Relaxed structures from a DFT study of an adlayer of BH on Ir(211)

They can include metastable forms and reference structures, such as a clean host or a free molecule. Learned potentials proposed many of the starting structures, and made any amorphous part.

A slab (B10H10Ir72), relaxed in rev-vdW-DF2 with the first 36 atoms held:
92
Lattice="10.5678 0 0 -2.1136 10.3543 0 0 0 25" pbc="T T F"
Ir 9.511 0.863 6
Ir 7.397 2.589 6
Ir 5.284 4.314 6
Ir 3.17 6.04 6
Ir 1.057 7.766 6
Ir -1.057 9.492 6
Ir 3.523 0 6.788
Ir 1.409 1.726 6.788
Ir -0.705 3.451 6.788
Ir 7.75 5.177 6.788
Ir 5.636 6.903 6.788
Ir 3.523 8.629 6.788
Ir 5.988 0.863 7.575
Ir 3.875 2.589 7.575
Ir 1.761 4.314 7.575
Ir -0.352 6.04 7.575
Ir 8.102 7.766 7.575
Ir 5.988 9.492 7.575
Ir 0 0 8.363
Ir 8.454 1.726 8.363
Ir 6.341 3.451 8.363
Ir 4.227 5.177 8.363
Ir 2.114 6.903 8.363
Ir 0 8.629 8.363
Ir 2.466 0.863 9.151
Ir 0.352 2.589 9.151
Ir 8.806 4.314 9.151
Ir 6.693 6.04 9.151
Ir 4.579 7.766 9.151
Ir 2.466 9.492 9.151
Ir 7.045 0 9.938
Ir 4.932 1.726 9.938
Ir 2.818 3.451 9.938
Ir 0.705 5.177 9.938
Ir -1.409 6.903 9.938
Ir 7.045 8.629 9.938
Ir 9.496 0.844 10.669
Ir 7.395 2.566 10.697
Ir 5.272 4.297 10.673
Ir 3.16 6.026 10.674
Ir 1.041 7.749 10.676
Ir -1.084 9.479 10.697
Ir 1.403 1.71 11.476
Ir 9.86 3.448 11.478
Ir 7.734 5.151 11.491
Ir 5.616 6.885 11.488
Ir 3.514 8.615 11.49
Ir 1.384 10.334 11.488
Ir 1.763 4.318 12.25
Ir 5.979 0.855 12.251
Ir 3.861 2.573 12.251
Ir -0.362 6.029 12.258
Ir 8.087 7.744 12.25
Ir 5.989 9.489 12.273
Ir 0.014 0.026 13.109
Ir 8.484 1.739 13.111
Ir 4.25 5.209 13.139
Ir 2.131 6.929 13.137
Ir 0.017 8.655 13.146
Ir 6.362 3.479 13.152
Ir 2.469 0.881 13.816
Ir 0.33 2.54 13.844
Ir 8.789 4.274 13.89
Ir 6.684 6.032 13.884
Ir 4.566 7.752 13.879
Ir 2.438 9.479 13.905
Ir 7.048 0.036 14.616
Ir 4.936 1.771 14.597
Ir 2.856 3.471 14.594
Ir 0.732 5.199 14.634
Ir -1.378 6.929 14.642
Ir 7.083 8.64 14.622
B 7.261 2.284 14.81
B 2.958 5.774 14.822
B 0.856 7.53 14.824
B -1.325 9.303 14.815
B 5.021 3.987 14.864
B 1.017 3.335 15.672
B 3.115 10.345 15.723
B 9.49 5.137 15.751
B 7.369 6.867 15.753
B 5.324 8.68 15.762
H 7.568 2.735 15.889
H 5.39 4.446 15.919
H 3.329 6.224 15.88
H 1.213 7.951 15.898
H -0.889 9.761 15.85
H 0.783 2.947 16.784
H 9.165 4.73 16.83
H 7.026 6.447 16.821
H 4.964 8.248 16.822
H 2.797 10.06 16.845

A slab (B10H10Ir72), relaxed in rev-vdW-DF2 with the first 36 atoms held:
92
Lattice="10.5678 0 0 -2.1136 10.3543 0 0 0 25" pbc="T T F"
Ir 9.511 0.863 6
Ir 7.397 2.589 6
Ir 5.284 4.314 6
Ir 3.17 6.04 6
Ir 1.057 7.766 6
Ir -1.057 9.492 6
Ir 3.523 0 6.788
Ir 1.409 1.726 6.788
Ir -0.705 3.451 6.788
Ir 7.75 5.177 6.788
Ir 5.636 6.903 6.788
Ir 3.523 8.629 6.788
Ir 5.988 0.863 7.575
Ir 3.875 2.589 7.575
Ir 1.761 4.314 7.575
Ir -0.352 6.04 7.575
Ir 8.102 7.766 7.575
Ir 5.988 9.492 7.575
Ir 0 0 8.363
Ir 8.454 1.726 8.363
Ir 6.341 3.451 8.363
Ir 4.227 5.177 8.363
Ir 2.114 6.903 8.363
Ir 0 8.629 8.363
Ir 2.466 0.863 9.151
Ir 0.352 2.589 9.151
Ir 8.806 4.314 9.151
Ir 6.693 6.04 9.151
Ir 4.579 7.766 9.151
Ir 2.466 9.492 9.151
Ir 7.045 0 9.938
Ir 4.932 1.726 9.938
Ir 2.818 3.451 9.938
Ir 0.705 5.177 9.938
Ir -1.409 6.903 9.938
Ir 7.045 8.629 9.938
Ir 9.486 0.854 10.695
Ir 7.382 2.572 10.673
Ir 5.282 4.291 10.691
Ir 3.16 6.023 10.679
Ir 1.045 7.751 10.671
Ir -1.076 9.47 10.678
Ir 1.387 1.701 11.492
Ir 9.863 3.447 11.479
Ir 7.741 5.167 11.475
Ir 5.62 6.878 11.489
Ir 3.509 8.619 11.491
Ir 1.391 10.334 11.49
Ir 3.853 2.567 12.232
Ir -0.36 6.031 12.246
Ir 5.975 9.468 12.246
Ir 5.998 0.874 12.277
Ir 1.759 4.313 12.258
Ir 8.093 7.752 12.262
Ir 0.026 0.018 13.146
Ir 8.466 1.752 13.112
Ir 6.37 3.469 13.122
Ir 4.245 5.209 13.148
Ir 2.133 6.928 13.14
Ir 0.018 8.655 13.134
Ir 2.492 0.887 13.826
Ir 8.78 4.28 13.841
Ir 0.326 2.546 13.9
Ir 6.681 6.005 13.878
Ir 4.57 7.756 13.894
Ir 2.436 9.476 13.898
Ir 7.086 0.004 14.614
Ir 4.918 1.768 14.575
Ir 2.86 3.47 14.592
Ir 0.726 5.201 14.635
Ir -1.376 6.927 14.644
Ir 7.081 8.652 14.643
B 9.254 0.68 14.812
B 5.085 3.946 14.85
B 2.965 5.778 14.825
B 0.854 7.521 14.823
B -1.258 9.246 14.824
B 5.306 0.061 15.721
B 1.062 3.39 15.717
B 9.445 5.082 15.708
B 7.374 6.86 15.75
B 5.258 8.595 15.757
H 9.63 1.077 15.892
H 5.419 4.407 15.917
H 3.315 6.207 15.896
H 1.224 7.968 15.884
H -0.854 9.728 15.859
H 0.849 3.024 16.84
H 9.1 4.651 16.773
H 7.032 6.44 16.819
H 4.923 8.19 16.834
H 2.851 10.124 16.836

A slab (B12H12Ir72), relaxed in rev-vdW-DF2 with the first 36 atoms held:
96
Lattice="10.5678 0 0 -2.1136 10.3543 0 0 0 25" pbc="T T F"
Ir 9.511 0.863 6
Ir 7.397 2.589 6
Ir 5.284 4.314 6
Ir 3.17 6.04 6
Ir 1.057 7.766 6
Ir -1.057 9.492 6
Ir 3.523 0 6.788
Ir 1.409 1.726 6.788
Ir -0.705 3.451 6.788
Ir 7.75 5.177 6.788
Ir 5.636 6.903 6.788
Ir 3.523 8.629 6.788
Ir 5.988 0.863 7.575
Ir 3.875 2.589 7.575
Ir 1.761 4.314 7.575
Ir -0.352 6.04 7.575
Ir 8.102 7.766 7.575
Ir 5.988 9.492 7.575
Ir 0 0 8.363
Ir 8.454 1.726 8.363
Ir 6.341 3.451 8.363
Ir 4.227 5.177 8.363
Ir 2.114 6.903 8.363
Ir 0 8.629 8.363
Ir 2.466 0.863 9.151
Ir 0.352 2.589 9.151
Ir 8.806 4.314 9.151
Ir 6.693 6.04 9.151
Ir 4.579 7.766 9.151
Ir 2.466 9.492 9.151
Ir 7.045 0 9.938
Ir 4.932 1.726 9.938
Ir 2.818 3.451 9.938
Ir 0.705 5.177 9.938
Ir -1.409 6.903 9.938
Ir 7.045 8.629 9.938
Ir 9.498 0.847 10.672
Ir 7.384 2.573 10.672
Ir 5.271 4.298 10.672
Ir 3.157 6.024 10.672
Ir 1.044 7.75 10.672
Ir -1.07 9.476 10.672
Ir 1.401 1.716 11.489
Ir 9.855 3.442 11.489
Ir 7.742 5.167 11.489
Ir 5.628 6.893 11.489
Ir 3.514 8.619 11.489
Ir 1.401 10.345 11.489
Ir 5.981 0.854 12.255
Ir 3.868 2.58 12.255
Ir 1.754 4.306 12.255
Ir -0.359 6.032 12.255
Ir 8.095 7.757 12.255
Ir 5.981 9.483 12.255
Ir 0.024 0.03 13.126
Ir 8.478 1.755 13.126
Ir 6.364 3.481 13.126
Ir 4.251 5.207 13.126
Ir 2.138 6.932 13.126
Ir 0.024 8.658 13.126
Ir 2.451 0.846 13.899
Ir 0.338 2.571 13.899
Ir 8.792 4.297 13.899
Ir 6.679 6.023 13.899
Ir 4.565 7.748 13.9
Ir 2.451 9.474 13.899
Ir 7.081 0.044 14.643
Ir 4.967 1.77 14.643
Ir 2.854 3.495 14.643
Ir 0.74 5.221 14.643
Ir -1.373 6.947 14.643
Ir 7.081 8.672 14.643
B 9.324 0.633 14.817
B 7.21 2.36 14.817
B 5.097 4.085 14.817
B 2.982 5.811 14.817
B 0.871 7.536 14.817
B -1.245 9.263 14.817
B 3.156 1.708 15.76
B 1.042 3.434 15.76
B 9.496 5.16 15.76
B 7.383 6.885 15.76
B 5.27 8.611 15.76
B 3.156 10.337 15.76
H 9.689 1.08 15.878
H 7.575 2.806 15.878
H 5.462 4.532 15.878
H 3.347 6.257 15.878
H 1.235 7.983 15.878
H -0.88 9.71 15.878
H 2.825 1.303 16.837
H 0.712 3.029 16.837
H 9.166 4.755 16.837
H 7.052 6.48 16.837
H 4.939 8.206 16.838
H 2.825 9.931 16.837

A slab (B12H12Ir72), relaxed in rev-vdW-DF2 with the first 36 atoms held:
96
Lattice="10.5678 0 0 -2.1136 10.3543 0 0 0 25" pbc="T T F"
Ir 9.511 0.863 6
Ir 7.397 2.589 6
Ir 5.284 4.314 6
Ir 3.17 6.04 6
Ir 1.057 7.766 6
Ir -1.057 9.492 6
Ir 3.523 0 6.788
Ir 1.409 1.726 6.788
Ir -0.705 3.451 6.788
Ir 7.75 5.177 6.788
Ir 5.636 6.903 6.788
Ir 3.523 8.629 6.788
Ir 5.988 0.863 7.575
Ir 3.875 2.589 7.575
Ir 1.761 4.314 7.575
Ir -0.352 6.04 7.575
Ir 8.102 7.766 7.575
Ir 5.988 9.492 7.575
Ir 0 0 8.363
Ir 8.454 1.726 8.363
Ir 6.341 3.451 8.363
Ir 4.227 5.177 8.363
Ir 2.114 6.903 8.363
Ir 0 8.629 8.363
Ir 2.466 0.863 9.151
Ir 0.352 2.589 9.151
Ir 8.806 4.314 9.151
Ir 6.693 6.04 9.151
Ir 4.579 7.766 9.151
Ir 2.466 9.492 9.151
Ir 7.045 0 9.938
Ir 4.932 1.726 9.938
Ir 2.818 3.451 9.938
Ir 0.705 5.177 9.938
Ir -1.409 6.903 9.938
Ir 7.045 8.629 9.938
Ir 9.517 0.87 10.707
Ir 7.403 2.595 10.707
Ir 5.29 4.321 10.707
Ir 3.176 6.047 10.707
Ir 1.062 7.773 10.707
Ir -1.051 9.498 10.707
Ir 1.404 1.72 11.488
Ir 9.858 3.445 11.488
Ir 7.745 5.171 11.488
Ir 5.631 6.897 11.488
Ir 3.518 8.623 11.488
Ir 1.404 10.348 11.488
Ir 5.984 0.858 12.251
Ir 3.871 2.583 12.251
Ir 1.757 4.309 12.251
Ir -0.357 6.035 12.251
Ir 8.098 7.761 12.252
Ir 5.984 9.486 12.252
Ir 8.428 1.694 13.113
Ir 6.314 3.419 13.114
Ir 4.201 5.145 13.113
Ir 2.087 6.871 13.113
Ir -0.026 8.596 13.114
Ir 8.428 10.322 13.113
Ir 2.429 0.818 13.989
Ir 0.315 2.544 13.989
Ir 8.77 4.269 13.989
Ir 6.656 5.995 13.989
Ir 4.543 7.721 13.989
Ir 2.429 9.447 13.989
Ir 4.914 1.704 14.612
Ir 2.8 3.43 14.612
Ir 0.687 5.156 14.612
Ir 9.141 6.881 14.613
Ir 7.028 8.607 14.613
Ir 4.914 10.333 14.613
B 0.552 0.676 15.031
B 9.005 2.402 15.032
B 6.891 4.125 15.032
B 4.78 5.853 15.033
B 2.666 7.579 15.032
B 0.55 9.303 15.032
B 5.314 0.036 15.839
B 3.201 1.763 15.84
B 1.087 3.488 15.839
B -1.027 5.213 15.838
B 7.427 6.94 15.84
B 5.314 8.666 15.84
H 0.301 0.368 16.162
H 8.755 2.094 16.163
H 6.642 3.82 16.163
H 4.529 5.546 16.163
H 2.415 7.272 16.163
H 0.301 8.998 16.163
H 2.942 1.446 16.965
H 0.828 3.171 16.965
H 9.281 4.895 16.964
H 7.169 6.623 16.965
H 5.056 8.349 16.965
H 2.941 10.074 16.965

A slab (B12H12Ir72), relaxed in rev-vdW-DF2 with the first 36 atoms held:
96
Lattice="10.5678 0 0 -2.1136 10.3543 0 0 0 25" pbc="T T F"
Ir 9.511 0.863 6
Ir 7.397 2.589 6
Ir 5.284 4.314 6
Ir 3.17 6.04 6
Ir 1.057 7.766 6
Ir -1.057 9.492 6
Ir 3.523 0 6.788
Ir 1.409 1.726 6.788
Ir -0.705 3.451 6.788
Ir 7.75 5.177 6.788
Ir 5.636 6.903 6.788
Ir 3.523 8.629 6.788
Ir 5.988 0.863 7.575
Ir 3.875 2.589 7.575
Ir 1.761 4.314 7.575
Ir -0.352 6.04 7.575
Ir 8.102 7.766 7.575
Ir 5.988 9.492 7.575
Ir 0 0 8.363
Ir 8.454 1.726 8.363
Ir 6.341 3.451 8.363
Ir 4.227 5.177 8.363
Ir 2.114 6.903 8.363
Ir 0 8.629 8.363
Ir 2.466 0.863 9.151
Ir 0.352 2.589 9.151
Ir 8.806 4.314 9.151
Ir 6.693 6.04 9.151
Ir 4.579 7.766 9.151
Ir 2.466 9.492 9.151
Ir 7.045 0 9.938
Ir 4.932 1.726 9.938
Ir 2.818 3.451 9.938
Ir 0.705 5.177 9.938
Ir -1.409 6.903 9.938
Ir 7.045 8.629 9.938
Ir 9.496 0.845 10.672
Ir 7.393 2.567 10.691
Ir 5.27 4.298 10.677
Ir 3.159 6.026 10.671
Ir 1.044 7.749 10.677
Ir -1.078 9.483 10.691
Ir 1.409 1.721 11.475
Ir 9.859 3.45 11.475
Ir 7.741 5.167 11.488
Ir 5.627 6.893 11.491
Ir 3.515 8.618 11.491
Ir 1.401 10.344 11.488
Ir 1.756 4.308 12.246
Ir 5.98 0.857 12.267
Ir 3.87 2.581 12.259
Ir -0.359 6.033 12.259
Ir 8.098 7.756 12.267
Ir 5.988 9.491 12.278
Ir 0.021 0.032 13.095
Ir 8.481 1.753 13.095
Ir 6.359 3.472 13.135
Ir 4.247 5.208 13.133
Ir 2.14 6.929 13.133
Ir 0.017 8.65 13.135
Ir 0.327 2.558 13.841
Ir 2.432 0.836 13.895
Ir 8.787 4.276 13.894
Ir 6.675 6.013 13.893
Ir 4.569 7.753 13.906
Ir 2.443 9.469 13.893
Ir 4.956 1.77 14.639
Ir 2.84 3.487 14.638
Ir 0.735 5.206 14.638
Ir -1.371 6.936 14.639
Ir 7.08 0.057 14.669
Ir 7.094 8.674 14.669
B 7.277 2.316 14.825
B 5.092 4.077 14.817
B 2.962 5.785 14.831
B 0.862 7.53 14.817
B -1.3 9.318 14.825
B 0.984 3.363 15.706
B 7.4 6.853 15.748
B 3.121 10.347 15.748
B 3.144 1.703 15.753
B 9.494 5.147 15.753
B 5.234 8.568 15.766
H 7.597 2.832 15.87
H 5.453 4.52 15.881
H 3.326 6.23 15.891
H 1.224 7.972 15.881
H -0.858 9.735 15.87
B 6.429 10.031 16.096
H 2.813 1.298 16.83
H 0.637 2.938 16.772
H 9.163 4.741 16.83
H 7.049 6.454 16.821
H 4.893 8.15 16.838
H 2.8 9.923 16.821
H 8.955 0.182 17.097

A slab (B12H12Ir72), relaxed in rev-vdW-DF2 with the first 36 atoms held:
96
Lattice="10.5678 0 0 -2.1136 10.3543 0 0 0 25" pbc="T T F"
Ir 9.511 0.863 6
Ir 7.397 2.589 6
Ir 5.284 4.314 6
Ir 3.17 6.04 6
Ir 1.057 7.766 6
Ir -1.057 9.492 6
Ir 3.523 0 6.788
Ir 1.409 1.726 6.788
Ir -0.705 3.451 6.788
Ir 7.75 5.177 6.788
Ir 5.636 6.903 6.788
Ir 3.523 8.629 6.788
Ir 5.988 0.863 7.575
Ir 3.875 2.589 7.575
Ir 1.761 4.314 7.575
Ir -0.352 6.04 7.575
Ir 8.102 7.766 7.575
Ir 5.988 9.492 7.575
Ir 0 0 8.363
Ir 8.454 1.726 8.363
Ir 6.341 3.451 8.363
Ir 4.227 5.177 8.363
Ir 2.114 6.903 8.363
Ir 0 8.629 8.363
Ir 2.466 0.863 9.151
Ir 0.352 2.589 9.151
Ir 8.806 4.314 9.151
Ir 6.693 6.04 9.151
Ir 4.579 7.766 9.151
Ir 2.466 9.492 9.151
Ir 7.045 0 9.938
Ir 4.932 1.726 9.938
Ir 2.818 3.451 9.938
Ir 0.705 5.177 9.938
Ir -1.409 6.903 9.938
Ir 7.045 8.629 9.938
Ir 9.497 0.847 10.673
Ir 7.381 2.576 10.68
Ir 5.27 4.297 10.674
Ir 3.161 6.022 10.68
Ir 1.044 7.749 10.673
Ir -1.073 9.471 10.673
Ir 1.403 1.71 11.488
Ir 9.857 3.438 11.493
Ir 7.74 5.16 11.493
Ir 5.621 6.89 11.493
Ir 3.511 8.62 11.493
Ir 1.395 10.345 11.488
Ir 5.992 0.851 12.246
Ir 1.749 4.316 12.246
Ir 3.87 2.583 12.277
Ir -0.357 6.029 12.258
Ir 8.096 7.758 12.257
Ir 5.978 9.485 12.258
Ir 0.025 0.034 13.129
Ir 8.479 1.754 13.135
Ir 6.369 3.478 13.146
Ir 4.248 5.21 13.146
Ir 2.136 6.933 13.135
Ir 0.028 8.66 13.129
Ir 2.469 0.867 13.815
Ir 0.365 2.571 13.907
Ir 8.799 4.3 13.897
Ir 6.689 6.035 13.89
Ir 4.567 7.755 13.897
Ir 2.446 9.5 13.907
Ir 7.069 0.044 14.648
Ir 0.743 5.209 14.648
Ir -1.368 6.951 14.646
Ir 7.084 8.679 14.646
Ir 4.956 1.777 14.663
Ir 2.863 3.486 14.663
B 9.323 0.634 14.822
B 7.208 2.341 14.838
B 2.965 5.805 14.838
B 0.87 7.536 14.822
B -1.239 9.268 14.815
B 5.072 4.055 14.869
B 5.236 0.003 15.779
B 1.07 3.405 15.779
B 9.497 5.158 15.759
B 7.383 6.886 15.756
B 5.268 8.611 15.759
H -0.835 9.763 15.845
H 9.684 1.081 15.884
H 7.588 2.792 15.89
H 5.464 4.535 15.914
H 3.332 6.267 15.89
H 1.236 7.979 15.884
B 4.082 2.842 16.207
H 9.162 4.749 16.834
H 7.043 6.469 16.826
H 4.935 8.201 16.834
H 0.73 3.024 16.863
H 2.817 9.948 16.863
H 4.152 2.928 17.396

A slab (B18H18Ir72), relaxed in rev-vdW-DF2 with the first 36 atoms held:
108
Lattice="10.5678 0 0 -2.1136 10.3543 0 0 0 25" pbc="T T F"
Ir 9.511 0.863 6
Ir 7.397 2.589 6
Ir 5.284 4.314 6
Ir 3.17 6.04 6
Ir 1.057 7.766 6
Ir -1.057 9.492 6
Ir 3.523 0 6.788
Ir 1.409 1.726 6.788
Ir -0.705 3.451 6.788
Ir 7.75 5.177 6.788
Ir 5.636 6.903 6.788
Ir 3.523 8.629 6.788
Ir 5.988 0.863 7.575
Ir 3.875 2.589 7.575
Ir 1.761 4.314 7.575
Ir -0.352 6.04 7.575
Ir 8.102 7.766 7.575
Ir 5.988 9.492 7.575
Ir 0 0 8.363
Ir 8.454 1.726 8.363
Ir 6.341 3.451 8.363
Ir 4.227 5.177 8.363
Ir 2.114 6.903 8.363
Ir 0 8.629 8.363
Ir 2.466 0.863 9.151
Ir 0.352 2.589 9.151
Ir 8.806 4.314 9.151
Ir 6.693 6.04 9.151
Ir 4.579 7.766 9.151
Ir 2.466 9.492 9.151
Ir 7.045 0 9.938
Ir 4.932 1.726 9.938
Ir 2.818 3.451 9.938
Ir 0.705 5.177 9.938
Ir -1.409 6.903 9.938
Ir 7.045 8.629 9.938
Ir 9.501 0.851 10.699
Ir 7.388 2.577 10.699
Ir 5.274 4.303 10.7
Ir 3.161 6.028 10.7
Ir 1.047 7.754 10.7
Ir -1.066 9.48 10.699
Ir 1.401 1.716 11.481
Ir 9.855 3.442 11.48
Ir 7.742 5.167 11.48
Ir 5.628 6.893 11.48
Ir 3.514 8.619 11.48
Ir 1.401 10.345 11.48
Ir 5.979 0.852 12.26
Ir 3.865 2.577 12.26
Ir 1.752 4.303 12.26
Ir -0.362 6.029 12.26
Ir 8.093 7.754 12.26
Ir 5.979 9.48 12.26
Ir 0.042 0.051 13.14
Ir 8.496 1.777 13.14
Ir 6.382 3.502 13.141
Ir 4.268 5.228 13.141
Ir 2.155 6.954 13.141
Ir 0.042 8.68 13.14
Ir 2.475 0.874 14.001
Ir 0.362 2.6 14.001
Ir 8.816 4.326 14
Ir 6.702 6.052 14.001
Ir 4.589 7.778 14
Ir 2.475 9.503 14.001
B 9.253 0.546 14.741
B 7.139 2.272 14.74
B 5.025 3.997 14.741
B 2.911 5.722 14.741
B 0.797 7.448 14.74
B -1.316 9.174 14.741
Ir 7.067 0.027 14.755
Ir 4.954 1.753 14.755
Ir 2.84 3.478 14.755
Ir 0.726 5.204 14.755
Ir -1.387 6.93 14.755
Ir 7.067 8.656 14.755
B 3.72 0.241 15.628
B 1.606 1.966 15.628
B -0.508 3.692 15.628
B 7.946 5.418 15.628
B 5.833 7.144 15.628
B 3.72 8.87 15.627
H 9.53 0.887 15.964
H 7.417 2.613 15.964
H 5.304 4.338 15.964
H 3.189 6.064 15.964
H 1.076 7.789 15.964
H -1.037 9.515 15.964
B 6.531 1.528 16.209
B 4.418 3.253 16.209
B 2.303 4.978 16.21
B 0.19 6.704 16.209
B 8.644 8.43 16.21
B 6.531 10.156 16.21
H 1.351 1.653 16.758
H 9.804 3.379 16.758
H 7.69 5.104 16.758
H 5.576 6.831 16.758
H 3.464 8.557 16.758
H 1.351 10.282 16.758
H 6.548 1.548 17.401
H 4.434 3.273 17.402
H 2.319 4.998 17.402
H 0.206 6.725 17.401
H 8.661 8.45 17.402
H 6.547 10.176 17.402

A slab (B18H18Ir72), relaxed in rev-vdW-DF2 with the first 36 atoms held:
108
Lattice="10.5678 0 0 -2.1136 10.3543 0 0 0 25" pbc="T T F"
Ir 9.511 0.863 6
Ir 7.397 2.589 6
Ir 5.284 4.314 6
Ir 3.17 6.04 6
Ir 1.057 7.766 6
Ir -1.057 9.492 6
Ir 3.523 0 6.788
Ir 1.409 1.726 6.788
Ir -0.705 3.451 6.788
Ir 7.75 5.177 6.788
Ir 5.636 6.903 6.788
Ir 3.523 8.629 6.788
Ir 5.988 0.863 7.575
Ir 3.875 2.589 7.575
Ir 1.761 4.314 7.575
Ir -0.352 6.04 7.575
Ir 8.102 7.766 7.575
Ir 5.988 9.492 7.575
Ir 0 0 8.363
Ir 8.454 1.726 8.363
Ir 6.341 3.451 8.363
Ir 4.227 5.177 8.363
Ir 2.114 6.903 8.363
Ir 0 8.629 8.363
Ir 2.466 0.863 9.151
Ir 0.352 2.589 9.151
Ir 8.806 4.314 9.151
Ir 6.693 6.04 9.151
Ir 4.579 7.766 9.151
Ir 2.466 9.492 9.151
Ir 7.045 0 9.938
Ir 4.932 1.726 9.938
Ir 2.818 3.451 9.938
Ir 0.705 5.177 9.938
Ir -1.409 6.903 9.938
Ir 7.045 8.629 9.938
Ir 9.501 0.851 10.7
Ir 7.388 2.577 10.7
Ir 5.274 4.303 10.7
Ir 3.161 6.028 10.699
Ir 1.047 7.754 10.7
Ir -1.066 9.48 10.7
Ir 1.401 1.716 11.48
Ir 9.855 3.441 11.48
Ir 7.742 5.167 11.48
Ir 5.628 6.893 11.48
Ir 3.515 8.619 11.48
Ir 1.401 10.345 11.48
Ir 5.979 0.851 12.26
Ir 3.866 2.577 12.26
Ir 1.752 4.303 12.26
Ir -0.362 6.028 12.26
Ir 8.093 7.754 12.26
Ir 5.979 9.48 12.26
Ir 0.041 0.051 13.142
Ir 8.496 1.777 13.142
Ir 6.383 3.502 13.142
Ir 4.269 5.228 13.141
Ir 2.155 6.954 13.14
Ir 0.041 8.68 13.141
Ir 2.476 0.875 14.001
Ir 0.363 2.602 14
Ir 8.818 4.328 14
Ir 6.704 6.053 14
Ir 4.588 7.777 14.002
Ir 2.475 9.503 14.001
B 9.25 0.544 14.74
B 7.138 2.27 14.74
B 5.025 3.996 14.74
B 2.912 5.723 14.741
B 0.798 7.449 14.741
B -1.317 9.174 14.74
Ir 7.067 0.026 14.755
Ir 4.953 1.752 14.755
Ir 2.84 3.479 14.755
Ir 0.727 5.205 14.756
Ir -1.386 6.931 14.756
Ir 7.067 8.655 14.755
B 3.719 0.241 15.628
B 1.605 1.967 15.627
B -0.507 3.693 15.627
B 7.947 5.418 15.627
B 5.833 7.144 15.628
B 3.719 8.87 15.628
H 9.53 0.885 15.964
H 7.416 2.611 15.964
H 5.303 4.338 15.963
H 3.191 6.064 15.964
H 1.077 7.79 15.963
H -1.038 9.516 15.964
B 6.531 1.527 16.209
B 4.418 3.253 16.209
B 2.305 4.979 16.209
B 0.192 6.706 16.209
B 8.645 8.431 16.209
B 6.531 10.156 16.209
H 1.35 1.654 16.758
H 9.805 3.38 16.758
H 7.691 5.106 16.757
H 5.578 6.831 16.758
H 3.463 8.556 16.758
H 1.349 10.282 16.758
H 6.548 1.548 17.401
H 4.436 3.275 17.401
H 2.322 5.001 17.401
H 0.21 6.728 17.401
H 8.663 8.452 17.401
H 6.548 10.177 17.401

A slab (B18H18Ir72), relaxed in rev-vdW-DF2 with the first 36 atoms held:
108
Lattice="10.5678 0 0 -2.1136 10.3543 0 0 0 25" pbc="T T F"
Ir 9.511 0.863 6
Ir 7.397 2.589 6
Ir 5.284 4.314 6
Ir 3.17 6.04 6
Ir 1.057 7.766 6
Ir -1.057 9.492 6
Ir 3.523 0 6.788
Ir 1.409 1.726 6.788
Ir -0.705 3.451 6.788
Ir 7.75 5.177 6.788
Ir 5.636 6.903 6.788
Ir 3.523 8.629 6.788
Ir 5.988 0.863 7.575
Ir 3.875 2.589 7.575
Ir 1.761 4.314 7.575
Ir -0.352 6.04 7.575
Ir 8.102 7.766 7.575
Ir 5.988 9.492 7.575
Ir 0 0 8.363
Ir 8.454 1.726 8.363
Ir 6.341 3.451 8.363
Ir 4.227 5.177 8.363
Ir 2.114 6.903 8.363
Ir 0 8.629 8.363
Ir 2.466 0.863 9.151
Ir 0.352 2.589 9.151
Ir 8.806 4.314 9.151
Ir 6.693 6.04 9.151
Ir 4.579 7.766 9.151
Ir 2.466 9.492 9.151
Ir 7.045 0 9.938
Ir 4.932 1.726 9.938
Ir 2.818 3.451 9.938
Ir 0.705 5.177 9.938
Ir -1.409 6.903 9.938
Ir 7.045 8.629 9.938
Ir 9.501 0.851 10.7
Ir 7.388 2.576 10.7
Ir 5.274 4.302 10.7
Ir 3.161 6.028 10.699
Ir 1.047 7.754 10.699
Ir -1.067 9.48 10.699
Ir 1.401 1.716 11.48
Ir 9.855 3.442 11.48
Ir 7.742 5.167 11.48
Ir 5.628 6.893 11.48
Ir 3.514 8.619 11.48
Ir 1.401 10.344 11.48
Ir 5.979 0.851 12.26
Ir 3.865 2.577 12.26
Ir 1.752 4.303 12.26
Ir -0.361 6.029 12.26
Ir 8.093 7.754 12.26
Ir 5.979 9.48 12.26
Ir 0.041 0.052 13.14
Ir 8.496 1.778 13.143
Ir 6.383 3.502 13.143
Ir 4.27 5.227 13.14
Ir 2.156 6.953 13.138
Ir 0.041 8.68 13.138
Ir 2.475 0.874 14.002
Ir 0.363 2.602 14
Ir 8.819 4.33 13.998
Ir 6.704 6.053 14
Ir 4.588 7.777 14.002
Ir 2.473 9.5 14.007
B 9.25 0.545 14.74
B 7.136 2.269 14.741
B 5.025 3.995 14.74
B 2.913 5.722 14.74
B 0.799 7.45 14.738
B -1.317 9.176 14.74
Ir 7.066 0.025 14.755
Ir 4.952 1.751 14.755
Ir 2.841 3.478 14.755
Ir 0.729 5.206 14.756
Ir -1.386 6.932 14.756
Ir 7.067 8.656 14.755
B 3.718 0.241 15.631
B 1.605 1.968 15.628
B -0.507 3.694 15.626
B 7.948 5.419 15.626
B 5.834 7.143 15.628
B 3.72 8.868 15.631
H 9.527 0.887 15.964
H 7.415 2.61 15.964
H 5.304 4.335 15.964
H 3.194 6.063 15.963
H 1.079 7.793 15.961
H -1.039 9.519 15.963
B 6.529 1.526 16.209
B 4.418 3.252 16.209
B 2.307 4.979 16.209
B 0.195 6.71 16.209
B 8.645 8.433 16.209
B 6.53 10.156 16.209
H 1.349 1.655 16.758
H 9.804 3.381 16.756
H 7.693 5.105 16.756
H 5.579 6.83 16.758
H 3.466 8.556 16.762
H 1.349 10.284 16.762
H 6.546 1.546 17.401
H 4.435 3.273 17.401
H 2.324 5.003 17.401
H 0.213 6.733 17.401
H 8.664 8.455 17.401
H 6.546 10.178 17.401
